Relaxed structures from a DFT study of a Ge dangling bond (backed by three Ge) near the interface of SiO2 on Ge(001)

They can include metastable forms and reference structures, such as a clean host or a free molecule. Learned potentials proposed many of the starting structures, and made any amorphous part.

A reaction's end (Ge96H5O71Si30, charge +1), relaxed in r2SCAN:
202
Lattice="11.3532 0 0 0 11.3532 0 -0.0758 -0.4005 28.642" pbc="T T T"
O 11.33 5.691 0.358
O 5.636 11.212 0.357
Ge 9.815 10.114 0.652
Ge 6.935 6.87 0.792
Ge 10.268 4.375 0.889
Ge 6.689 1.111 1.039
Ge 3.642 3.694 1.038
Ge 4.499 10.044 1.037
Ge 1.998 1.853 1.097
Ge 1.129 6.793 1.131
Ge 8.426 5.466 2.153
Ge 11.166 8.574 2.151
Ge 0.052 2.738 2.296
Ge 5.647 8.337 2.304
Ge 8.425 11.274 2.277
Ge 5.457 2.729 2.352
Ge 2.703 5.47 2.417
Ge 2.851 11.294 2.361
Ge 9.813 7.021 3.578
Ge 1.327 9.839 3.637
Ge 9.893 1.327 3.654
Ge 7.02 4.111 3.651
Ge 4.186 6.939 3.7
Ge 7.085 9.774 3.713
Ge 4.221 1.27 3.869
Ge 1.319 4.118 3.874
Ge 8.452 2.717 5.085
Ge 5.633 5.54 5.103
Ge 11.218 5.618 5.104
Ge 2.742 8.393 5.067
Ge 8.47 8.363 5.125
Ge 11.293 11.246 5.092
Ge 2.772 2.694 5.229
Ge 5.663 11.179 5.17
Ge 7.07 1.285 6.545
Ge 9.832 4.169 6.52
Ge 1.334 6.99 6.528
Ge 7.027 6.964 6.532
Ge 4.169 9.781 6.525
Ge 9.89 9.804 6.522
Ge 1.328 1.278 6.574
Ge 4.221 4.138 6.562
Ge 11.267 2.743 7.928
Ge 2.77 5.558 7.939
Ge 5.59 8.364 7.932
Ge 8.473 11.214 7.949
Ge 5.634 2.703 7.962
Ge 8.432 5.56 7.964
Ge 11.292 8.403 7.969
Ge 2.763 11.209 7.953
Ge 9.874 1.312 9.342
Ge 7.015 9.788 9.337
Ge 4.192 1.275 9.363
Ge 1.358 4.127 9.363
Ge 7.037 4.136 9.383
Ge 4.186 6.963 9.371
Ge 9.865 6.968 9.387
Ge 1.351 9.819 9.391
Ge 11.285 -0.076 10.771
Ge 2.77 2.686 10.787
Ge 8.466 2.708 10.766
Ge 5.597 5.535 10.789
Ge 11.305 5.543 10.789
Ge 2.779 8.394 10.776
Ge 8.421 8.396 10.783
Ge 5.607 11.196 10.765
Ge 7.042 1.27 12.144
Ge 1.342 1.295 12.247
Ge 4.2 4.091 12.205
Ge 9.905 4.085 12.197
Ge 1.374 6.987 12.188
Ge 6.999 6.969 12.21
Ge 4.177 9.807 12.213
Ge 9.832 9.877 12.153
Ge 8.449 5.502 13.541
Ge 11.27 8.476 13.504
Ge 8.444 -0.067 13.629
Ge 5.632 2.617 13.585
Ge 2.798 5.538 13.591
Ge 5.565 8.387 13.649
Ge 2.727 -0.171 13.655
Ge 11.298 2.7 13.711
Ge 9.899 6.968 14.838
Ge 4.154 1.252 15.038
Ge 7.111 4.008 14.952
Ge 7.004 9.837 15.004
Ge 1.343 4.221 15.08
Ge 4.152 6.969 15.094
Ge 1.334 9.738 15.095
Ge 9.867 1.268 15.161
Ge 5.549 5.29 16.248
Ge 0.353 6.171 16.237
Ge 8.659 8.535 16.199
Ge 3.074 3.029 16.309
Ge 2.224 7.839 16.357
Ge 5.559 -0.165 16.451
Ge 8.781 3.022 16.456
Ge 11.027 10.896 16.501
H 9.838 4.106 16.666
O 4.262 4.239 16.869
O 9.923 9.558 16.852
O 6.521 0.974 17.387
O 6.61 5.658 17.699
O 7.931 8.013 17.746
O 4.738 10.154 17.712
O 10.796 6.078 17.79
H 2.508 8.187 17.822
O 2.499 2.383 17.869
O 8.318 2.647 18.142
O 0.007 -0.049 18.208
Si 7.058 6.955 18.52
Si 6.956 1.924 18.619
O 5.476 7.725 18.649
O 1.174 4.486 18.76
O 5.833 3.022 18.968
Si 5.156 9.389 19.046
Si 2.23 3.334 19.142
H 4.839 7.11 19.06
Si 0.076 5.584 19.195
O 8.982 10.748 19.326
Si 10.593 10.748 19.526
O 3.553 4.125 19.623
O 6.527 9.856 19.687
O 0.774 6.855 19.926
O 10.973 9.214 19.879
O 7.104 1.055 19.973
Si 5.052 3.84 20.095
O 10.302 4.916 20.126
O 7.562 6.846 20.057
O 3.983 9.117 20.081
Si 7.649 10.912 20.202
O 1.724 2.441 20.388
O 5.651 5.317 20.365
O 10.978 0.33 20.788
Si 0.424 8.181 20.791
O 9.625 2.553 21.18
Si 6.969 5.793 21.175
Si 9.571 4.16 21.347
O 8.016 4.591 21.344
O 1.771 8.917 21.326
O 3.378 6.861 21.424
Si 3.317 8.496 21.432
O 5.096 3.097 21.526
O 1.697 4.595 21.849
O 7.882 10.63 21.763
Si 10.523 1.403 21.901
Si 1.666 2.942 21.933
O 11.006 7.684 22.129
Si 2.691 5.763 22.443
O 0.419 2.169 22.584
O 6.525 6.356 22.627
O 10.304 4.561 22.736
O 4.1 9.134 22.682
O 2.928 2.516 22.829
Si 4.296 3.369 22.913
O 9.709 0.636 23.07
O 3.914 4.938 23.126
Si 8.206 0.057 23.152
O 7.2 1.304 23.344
O 1.805 6.673 23.439
O 4.839 0.214 23.553
Si 0.37 7.439 23.574
Si 4.309 10.099 23.977
O 5.198 2.808 24.103
O 8.371 5.415 24.148
Si 5.828 1.322 24.197
Si 9.945 5.144 24.201
Si 7.066 6.331 24.18
O 0.614 8.886 24.232
O 7.964 10.378 24.363
O 10.755 6.516 24.464
O 7.46 7.842 24.532
O 2.868 10.29 24.664
O 5.462 9.474 24.934
Si 7.061 9.28 25.138
Si 1.595 9.55 25.323
O 10.235 4.125 25.419
O 6.137 5.708 25.369
O 6.103 1.031 25.768
O 8.303 2.445 26.052
O 2.185 8.355 26.241
O 0.729 10.592 26.216
Si 9.208 3.682 26.595
H 9.637 7.952 26.615
O 7.49 9.303 26.704
Si 6.885 2.057 26.754
Si 6.541 4.978 26.788
O 6.016 3.44 26.852
O 8.172 4.914 26.927
Si 8.646 8.523 27.554
Si 2.423 8.367 27.836
Si 0.781 10.874 27.817
O 9.937 3.222 27.951
O 1.658 0.854 28.069
O 5.936 5.766 28.073
O 7.216 1.444 28.192
H 3.917 3.645 28.244
O 3.93 8.813 28.189
O 2.051 6.92 28.408
O 8.058 7.411 28.547
O 1.442 9.519 28.476
O 10.727 -0.303 28.59

A reaction's end (Ge96H5O71Si30, charge +1), relaxed in r2SCAN:
202
Lattice="11.3532 0 0 0 11.3532 0 -0.0758 -0.4005 28.642" pbc="T T T"
O 11.329 5.704 0.366
O 5.639 11.222 0.363
Ge 9.822 10.123 0.638
Ge 6.93 6.871 0.799
Ge 10.267 4.383 0.883
Ge 6.694 1.12 1.04
Ge 3.64 3.703 1.038
Ge 4.502 10.051 1.036
Ge 1.998 1.857 1.092
Ge 1.13 6.8 1.141
Ge 11.166 8.586 2.149
Ge 8.427 5.474 2.154
Ge 0.05 2.745 2.291
Ge 5.645 8.342 2.307
Ge 8.432 11.279 2.272
Ge 5.457 2.737 2.35
Ge 2.7 5.474 2.425
Ge 2.852 11.301 2.358
Ge 9.813 7.03 3.576
Ge 1.326 9.85 3.636
Ge 9.891 1.335 3.652
Ge 7.018 4.12 3.651
Ge 4.183 6.95 3.704
Ge 7.087 9.781 3.711
Ge 4.219 1.28 3.867
Ge 1.314 4.121 3.876
Ge 8.449 2.726 5.083
Ge 5.63 5.55 5.104
Ge 11.214 5.627 5.104
Ge 2.739 8.407 5.069
Ge 8.47 8.369 5.125
Ge 11.292 11.256 5.091
Ge 2.769 2.7 5.23
Ge 5.662 11.189 5.167
Ge 7.067 1.296 6.544
Ge 9.826 4.179 6.52
Ge 1.33 7 6.525
Ge 7.025 6.973 6.533
Ge 4.165 9.798 6.528
Ge 9.889 9.813 6.52
Ge 1.324 1.287 6.577
Ge 4.216 4.147 6.561
Ge 11.261 2.752 7.928
Ge 2.765 5.57 7.936
Ge 5.59 8.38 7.928
Ge 8.472 11.224 7.945
Ge 5.63 2.714 7.962
Ge 8.424 5.566 7.97
Ge 11.292 8.413 7.969
Ge 2.758 11.225 7.963
Ge 9.87 1.319 9.342
Ge 7.012 9.804 9.334
Ge 4.191 1.294 9.372
Ge 1.349 4.142 9.358
Ge 7.031 4.137 9.394
Ge 4.185 6.976 9.361
Ge 9.86 6.979 9.382
Ge 1.347 9.827 9.398
Ge 5.611 -0.14 10.772
Ge 11.276 -0.067 10.777
Ge 2.765 2.716 10.788
Ge 8.454 2.697 10.777
Ge 11.288 5.545 10.787
Ge 5.593 5.559 10.787
Ge 2.791 8.406 10.774
Ge 8.419 8.411 10.774
Ge 1.343 1.311 12.233
Ge 7.032 1.272 12.182
Ge 4.202 4.123 12.21
Ge 9.884 4.085 12.198
Ge 1.364 7.003 12.161
Ge 7.001 6.988 12.202
Ge 4.191 9.815 12.22
Ge 9.801 9.902 12.159
Ge 8.422 5.505 13.534
Ge 11.26 8.485 13.466
Ge 2.759 -0.129 13.635
Ge 5.63 2.652 13.6
Ge 2.767 5.57 13.6
Ge 8.399 -0.098 13.692
Ge 11.276 2.685 13.696
Ge 5.607 8.423 13.666
Ge 9.865 6.999 14.787
Ge 4.179 1.274 15.047
Ge 7.088 4.043 14.983
Ge 1.308 9.821 15.037
Ge 1.342 4.178 15.059
Ge 4.258 6.946 15.091
Ge 6.985 9.818 15.147
Ge 9.845 1.27 15.161
Ge 2.16 7.76 16.027
Ge 0.254 6.071 16.178
Ge 3.05 3.003 16.323
Ge 8.684 8.473 16.281
Ge 8.788 3.051 16.439
Ge 5.527 5.263 16.358
Ge 5.521 -0.116 16.539
Ge 10.999 10.91 16.521
H 9.867 4.125 16.594
O 9.998 9.499 16.84
O 4.191 4.24 16.899
O 6.601 1.005 17.376
O 6.503 5.669 17.787
O 10.842 6.094 17.775
O 8.258 7.678 17.785
O 4.579 10.396 17.818
O 2.437 2.345 17.854
H 2.384 8.759 17.958
O 8.351 2.721 18.129
O 5.673 8.051 18.147
O -0.011 -0.031 18.214
H 2.099 8.092 18.203
Si 6.938 7.077 18.477
Si 7.013 1.955 18.626
O 1.235 4.516 18.722
Si 5.186 9.375 18.937
O 5.849 3.002 18.978
Si 2.205 3.297 19.141
Si 0.136 5.603 19.18
O 8.975 10.66 19.31
Si 10.576 10.756 19.54
O 3.551 3.983 19.671
O 6.46 9.997 19.674
O 0.835 6.899 19.863
O 11.05 9.256 19.907
O 7.249 1.118 19.978
O 4.083 8.92 20.005
Si 5.06 3.767 20.144
O 10.379 4.939 20.122
O 7.281 7.019 20.074
Si 7.653 10.926 20.196
O 1.6 2.437 20.363
O 5.603 5.235 20.455
O 10.889 0.392 20.775
Si 0.504 8.198 20.787
O 9.568 2.635 21.202
Si 6.882 5.878 21.171
Si 9.571 4.248 21.337
O 8.058 4.783 21.287
O 1.868 8.907 21.296
Si 3.407 8.419 21.382
O 3.371 6.794 21.482
O 5.113 2.99 21.561
O 1.679 4.575 21.85
O 7.886 10.638 21.758
Si 10.457 1.463 21.902
Si 1.619 2.928 21.915
O 11.081 7.662 22.104
Si 2.681 5.712 22.487
O 0.367 2.192 22.594
O 4.18 9.092 22.628
O 10.306 4.618 22.734
O 6.474 6.382 22.662
O 2.891 2.452 22.771
Si 4.266 3.289 22.914
O 9.674 0.676 23.077
Si 8.186 0.062 23.15
O 3.888 4.854 23.154
O 7.175 1.302 23.364
O 1.787 6.599 23.505
O 4.854 0.162 23.56
Si 0.376 7.412 23.58
Si 4.34 10.033 23.941
O 5.123 2.742 24.145
Si 5.808 1.284 24.221
Si 9.914 5.164 24.201
O 8.329 5.369 24.151
Si 7.048 6.323 24.191
O 0.621 8.863 24.232
O 7.962 10.367 24.353
O 10.692 6.555 24.461
O 7.509 7.813 24.568
O 2.895 10.214 24.621
O 5.479 9.416 24.924
Si 7.08 9.258 25.133
Si 1.616 9.521 25.309
O 10.227 4.147 25.42
O 6.119 5.716 25.393
O 6.109 1.008 25.793
O 8.303 2.45 26.057
O 2.188 8.332 26.249
O 0.776 10.587 26.201
Si 9.203 3.692 26.592
H 9.641 7.932 26.632
O 7.503 9.311 26.704
Si 6.887 2.053 26.757
Si 6.53 4.974 26.798
O 6.012 3.433 26.861
O 8.163 4.916 26.943
Si 8.644 8.518 27.554
Si 2.433 8.364 27.839
Si 0.799 10.87 27.8
O 9.942 3.233 27.946
O 1.669 0.854 28.066
O 5.926 5.753 28.095
O 7.231 1.454 28.203
H 3.914 3.66 28.245
O 3.939 8.819 28.189
O 2.072 6.922 28.433
O 1.452 9.519 28.477
O 10.739 -0.305 28.564
O 8.045 7.426 28.563

A reaction's end (Ge96H5O71Si30, charge +1), relaxed in HSE06:
202
Lattice="11.3532 0 0 0 11.3532 0 -0.0758 -0.4005 28.642" pbc="T T T"
O 11.31 5.694 0.387
O 5.629 11.201 0.376
Ge 9.837 10.101 0.654
Ge 6.924 6.863 0.809
Ge 10.263 4.372 0.912
Ge 6.681 1.097 1.047
Ge 3.639 3.674 1.044
Ge 4.499 10.029 1.045
Ge 1.99 1.835 1.095
Ge 1.129 6.781 1.134
Ge 8.422 5.465 2.168
Ge 11.175 8.565 2.162
Ge 0.05 2.727 2.304
Ge 5.642 8.325 2.324
Ge 8.432 11.264 2.273
Ge 5.451 2.711 2.366
Ge 2.702 5.455 2.419
Ge 2.845 11.279 2.363
Ge 9.811 7.015 3.586
Ge 9.886 1.319 3.66
Ge 7.012 4.102 3.659
Ge 4.177 6.927 3.712
Ge 1.326 9.831 3.65
Ge 7.088 9.765 3.719
Ge 4.21 1.256 3.878
Ge 1.318 4.107 3.88
Ge 8.444 2.708 5.09
Ge 5.624 5.528 5.113
Ge 11.213 5.608 5.108
Ge 2.735 8.381 5.078
Ge 8.469 8.352 5.135
Ge 11.285 11.237 5.1
Ge 2.765 2.681 5.238
Ge 5.659 11.167 5.174
Ge 9.826 4.159 6.523
Ge 1.326 6.977 6.535
Ge 7.023 6.951 6.539
Ge 4.165 9.769 6.53
Ge 9.886 9.793 6.532
Ge 1.32 1.266 6.583
Ge 7.063 1.275 6.551
Ge 4.214 4.124 6.572
Ge 11.258 2.732 7.933
Ge 2.76 5.546 7.946
Ge 5.588 8.356 7.936
Ge 5.626 2.688 7.971
Ge 8.424 5.541 7.972
Ge 11.285 8.388 7.979
Ge 2.754 11.193 7.96
Ge 8.465 11.202 7.955
Ge 9.867 1.3 9.346
Ge 7.005 9.782 9.347
Ge 4.184 1.257 9.369
Ge 1.346 4.115 9.37
Ge 7.029 4.115 9.396
Ge 4.183 6.952 9.368
Ge 9.852 6.955 9.392
Ge 1.344 9.802 9.404
Ge 11.27 -0.091 10.78
Ge 2.761 2.671 10.784
Ge 8.45 2.674 10.781
Ge 5.591 5.53 10.789
Ge 11.286 5.527 10.796
Ge 2.786 8.38 10.779
Ge 8.41 8.385 10.787
Ge 5.596 11.185 10.784
Ge 7.031 1.242 12.183
Ge 1.343 1.273 12.246
Ge 4.198 4.077 12.19
Ge 9.88 4.063 12.199
Ge 1.372 6.972 12.173
Ge 6.984 6.969 12.217
Ge 4.18 9.784 12.237
Ge 9.806 9.869 12.163
Ge 8.424 5.491 13.535
Ge 11.285 8.479 13.475
Ge 5.633 2.637 13.594
Ge 2.787 5.514 13.568
Ge 2.74 -0.176 13.666
Ge 8.388 -0.14 13.685
Ge 11.27 2.658 13.691
Ge 5.566 8.373 13.692
Ge 9.886 6.985 14.772
Ge 4.176 1.257 15.035
Ge 7.064 4.057 14.986
Ge 1.33 4.172 15.032
Ge 9.83 1.241 15.143
Ge 4.141 6.921 15.082
Ge 1.317 9.751 15.091
Ge 6.963 9.782 15.148
Ge 0.349 6.141 16.123
Ge 3.034 2.99 16.295
Ge 5.474 5.286 16.337
Ge 2.204 7.812 16.286
Ge 8.685 8.445 16.264
Ge 8.781 3.042 16.397
Ge 5.532 -0.105 16.539
H 9.878 4.105 16.529
Ge 10.988 10.88 16.494
O 4.195 4.192 16.875
O 9.947 9.509 16.858
O 6.616 1.001 17.392
O 10.877 6.055 17.744
O 8.265 7.587 17.743
O 2.422 2.349 17.846
O 6.398 5.687 17.808
H 2.459 8.099 17.793
O 4.593 10.444 17.841
O 8.375 2.727 18.103
O 5.728 8.124 18.131
O -0.049 -0.047 18.201
Si 6.925 7.073 18.456
Si 7.053 1.958 18.618
O 1.253 4.498 18.805
Si 5.185 9.407 18.936
O 5.897 3.002 19.005
Si 2.257 3.268 19.148
Si 0.096 5.528 19.121
H 1.542 7.283 19.086
O 8.949 10.6 19.336
Si 10.541 10.777 19.52
O 3.592 3.995 19.64
O 0.905 6.977 19.766
O 6.402 10.039 19.758
O 7.316 1.132 19.976
O 4.08 8.877 19.981
O 11.044 9.283 19.959
O 7.259 7.019 20.06
Si 5.086 3.754 20.151
O 10.414 5.088 20.22
Si 7.641 10.931 20.219
O 1.689 2.416 20.392
O 5.616 5.21 20.525
O 10.86 0.424 20.743
Si 0.529 8.307 20.859
O 9.624 2.702 21.172
Si 6.893 5.903 21.185
O 8.091 4.832 21.313
O 1.914 8.961 21.294
Si 9.591 4.298 21.385
Si 3.454 8.436 21.389
O 3.332 6.816 21.501
O 5.075 2.949 21.553
O 7.897 10.65 21.778
Si 10.464 1.497 21.877
Si 1.654 2.924 21.934
O 1.713 4.574 21.859
O 11.189 7.573 22.093
Si 2.711 5.698 22.516
O 0.384 2.194 22.575
O 4.224 9.108 22.623
O 6.504 6.42 22.675
O 2.891 2.467 22.842
O 10.325 4.619 22.785
Si 4.282 3.281 22.925
O 9.677 0.723 23.053
O 3.935 4.856 23.146
Si 8.205 0.08 23.159
O 7.188 1.308 23.379
O 4.863 0.181 23.564
O 1.828 6.55 23.569
Si 0.433 7.373 23.62
Si 4.375 10.047 23.944
O 5.154 2.753 24.146
Si 5.823 1.292 24.233
Si 9.921 5.168 24.248
O 8.346 5.396 24.166
Si 7.067 6.351 24.208
O 0.671 8.849 24.201
O 8.009 10.384 24.361
O 10.713 6.559 24.481
O 7.538 7.836 24.578
O 2.923 10.201 24.609
O 5.522 9.441 24.913
Si 7.121 9.282 25.143
Si 1.646 9.517 25.304
O 6.137 5.744 25.404
O 10.226 4.153 25.459
O 6.112 1.013 25.8
O 8.302 2.447 26.079
O 2.209 8.327 26.237
O 0.795 10.58 26.179
Si 9.196 3.686 26.625
H 9.631 7.915 26.647
O 7.536 9.339 26.708
Si 6.88 2.061 26.771
O 6.007 3.442 26.838
Si 6.529 4.979 26.806
O 8.157 4.912 26.951
Si 8.648 8.517 27.573
Si 2.43 8.346 27.834
Si 0.798 10.857 27.785
O 9.923 3.227 27.976
O 1.656 0.841 28.065
O 5.925 5.733 28.109
O 7.191 1.469 28.218
H 3.916 3.624 28.248
O 3.93 8.781 28.21
O 2.033 6.906 28.401
O 10.731 -0.342 28.528
O 1.453 9.508 28.452
O 8.003 7.431 28.55

A reaction's end (Ge96H5O71Si30, charge +1), relaxed in HSE06:
202
Lattice="11.3532 0 0 0 11.3532 0 -0.0758 -0.4005 28.642" pbc="T T T"
O 11.313 5.704 0.39
O 5.631 11.21 0.383
Ge 9.839 10.11 0.637
Ge 6.926 6.865 0.806
Ge 10.266 4.377 0.896
Ge 6.689 1.105 1.042
Ge 3.643 3.687 1.046
Ge 4.503 10.036 1.049
Ge 1.997 1.845 1.099
Ge 1.13 6.791 1.137
Ge 8.426 5.467 2.16
Ge 11.172 8.575 2.155
Ge 0.05 2.735 2.298
Ge 5.644 8.327 2.322
Ge 8.435 11.264 2.266
Ge 5.456 2.719 2.362
Ge 2.701 5.464 2.423
Ge 2.849 11.287 2.364
Ge 9.812 7.021 3.579
Ge 1.325 9.839 3.644
Ge 9.887 1.324 3.652
Ge 7.016 4.11 3.655
Ge 4.177 6.936 3.712
Ge 7.09 9.77 3.714
Ge 4.215 1.265 3.875
Ge 1.315 4.113 3.878
Ge 8.446 2.714 5.084
Ge 5.626 5.535 5.109
Ge 11.211 5.617 5.105
Ge 2.735 8.393 5.075
Ge 8.47 8.358 5.13
Ge 11.286 11.245 5.094
Ge 2.766 2.689 5.234
Ge 5.662 11.175 5.17
Ge 7.064 1.284 6.546
Ge 9.824 4.166 6.521
Ge 1.325 6.987 6.529
Ge 7.023 6.959 6.535
Ge 4.164 9.783 6.529
Ge 9.887 9.801 6.525
Ge 1.32 1.275 6.579
Ge 4.214 4.134 6.566
Ge 11.256 2.739 7.93
Ge 2.76 5.557 7.937
Ge 5.586 8.365 7.931
Ge 8.467 11.211 7.947
Ge 5.626 2.699 7.965
Ge 8.42 5.55 7.97
Ge 11.287 8.398 7.972
Ge 2.754 11.208 7.961
Ge 9.865 1.306 9.345
Ge 7.006 9.791 9.336
Ge 4.185 1.276 9.37
Ge 1.344 4.128 9.359
Ge 7.026 4.123 9.396
Ge 4.18 6.961 9.362
Ge 9.855 6.964 9.383
Ge 1.342 9.812 9.4
Ge 11.27 -0.084 10.779
Ge 2.759 2.697 10.783
Ge 8.447 2.681 10.779
Ge 5.586 5.542 10.787
Ge 11.281 5.53 10.788
Ge 2.784 8.39 10.775
Ge 8.413 8.396 10.773
Ge 5.602 11.198 10.774
Ge 1.339 1.296 12.233
Ge 7.026 1.254 12.184
Ge 4.195 4.099 12.205
Ge 9.878 4.069 12.198
Ge 1.36 6.983 12.163
Ge 6.993 6.976 12.2
Ge 4.181 9.799 12.221
Ge 9.796 9.883 12.16
Ge 8.415 5.493 13.529
Ge 11.258 8.467 13.468
Ge 2.752 -0.144 13.638
Ge 5.621 2.636 13.601
Ge 2.763 5.541 13.591
Ge 8.39 -0.12 13.69
Ge 11.269 2.668 13.693
Ge 5.596 8.407 13.663
Ge 9.858 6.984 14.785
Ge 7.076 4.039 14.978
Ge 1.288 9.818 15.039
Ge 4.171 1.257 15.052
Ge 1.336 4.157 15.054
Ge 4.24 6.923 15.073
Ge 6.969 9.802 15.147
Ge 9.834 1.254 15.153
Ge 2.139 7.742 15.998
Ge 0.243 6.044 16.178
Ge 3.035 2.982 16.329
Ge 8.669 8.455 16.275
Ge 8.778 3.041 16.421
Ge 5.507 5.253 16.355
Ge 5.518 -0.124 16.549
Ge 10.975 10.896 16.522
H 9.865 4.112 16.559
O 9.963 9.499 16.828
O 4.184 4.215 16.869
O 6.593 0.996 17.382
O 6.453 5.666 17.793
O 10.861 6.068 17.783
O 8.244 7.628 17.757
O 4.585 10.391 17.83
O 2.43 2.343 17.865
H 2.457 8.679 17.89
O 8.344 2.715 18.106
H 2.171 8.009 18.14
O -0.027 -0.051 18.209
O 5.685 8.063 18.153
Si 6.926 7.061 18.475
Si 7.023 1.942 18.625
O 1.24 4.501 18.755
O 5.861 2.979 19.003
Si 5.19 9.375 18.951
Si 2.226 3.293 19.156
Si 0.149 5.598 19.194
O 8.983 10.618 19.336
Si 10.582 10.747 19.548
O 3.576 3.999 19.641
O 6.453 10.001 19.696
O 0.844 6.904 19.86
O 11.078 9.261 19.929
O 7.288 1.105 19.968
O 4.087 8.905 20.01
O 10.398 4.95 20.148
O 7.275 7.002 20.067
Si 5.065 3.751 20.155
Si 7.662 10.913 20.208
O 1.666 2.426 20.392
O 5.627 5.203 20.49
O 10.892 0.408 20.759
Si 0.525 8.194 20.799
O 9.583 2.646 21.213
Si 6.9 5.873 21.182
O 8.086 4.796 21.306
O 1.887 8.897 21.309
Si 9.592 4.255 21.358
Si 3.424 8.415 21.396
O 3.388 6.793 21.512
O 5.065 2.964 21.564
O 7.886 10.635 21.77
Si 10.467 1.465 21.898
Si 1.642 2.92 21.94
O 1.71 4.565 21.865
O 11.108 7.654 22.116
Si 2.699 5.705 22.51
O 0.376 2.187 22.59
O 4.201 9.101 22.629
O 6.5 6.387 22.669
O 2.884 2.452 22.839
O 10.321 4.613 22.757
Si 4.264 3.282 22.938
O 9.686 0.67 23.066
Si 8.202 0.056 23.156
O 3.904 4.848 23.176
O 7.192 1.292 23.379
O 1.798 6.584 23.523
O 4.865 0.167 23.569
Si 0.395 7.405 23.593
Si 4.36 10.037 23.942
O 5.15 2.742 24.146
Si 5.824 1.283 24.229
Si 9.928 5.165 24.219
O 8.347 5.377 24.165
Si 7.066 6.327 24.198
O 0.643 8.855 24.24
O 7.989 10.361 24.357
O 10.709 6.553 24.474
O 7.521 7.816 24.574
O 2.915 10.209 24.621
O 5.503 9.425 24.919
Si 7.101 9.26 25.136
Si 1.639 9.52 25.311
O 10.232 4.15 25.44
O 6.136 5.722 25.399
O 6.117 1.012 25.8
O 8.307 2.45 26.075
O 0.798 10.587 26.198
O 2.213 8.336 26.251
Si 9.205 3.692 26.607
H 9.623 7.884 26.648
O 7.523 9.314 26.704
Si 6.888 2.058 26.766
Si 6.537 4.975 26.801
O 6.015 3.438 26.858
O 8.165 4.914 26.953
Si 8.646 8.509 27.563
Si 2.437 8.355 27.842
Si 0.811 10.865 27.797
O 9.936 3.235 27.962
O 1.669 0.85 28.075
O 5.937 5.746 28.1
O 7.209 1.462 28.214
O 3.94 8.785 28.219
H 3.919 3.64 28.252
O 2.047 6.916 28.418
O 1.466 9.518 28.472
O 10.748 -0.326 28.553
O 8.018 7.46 28.596
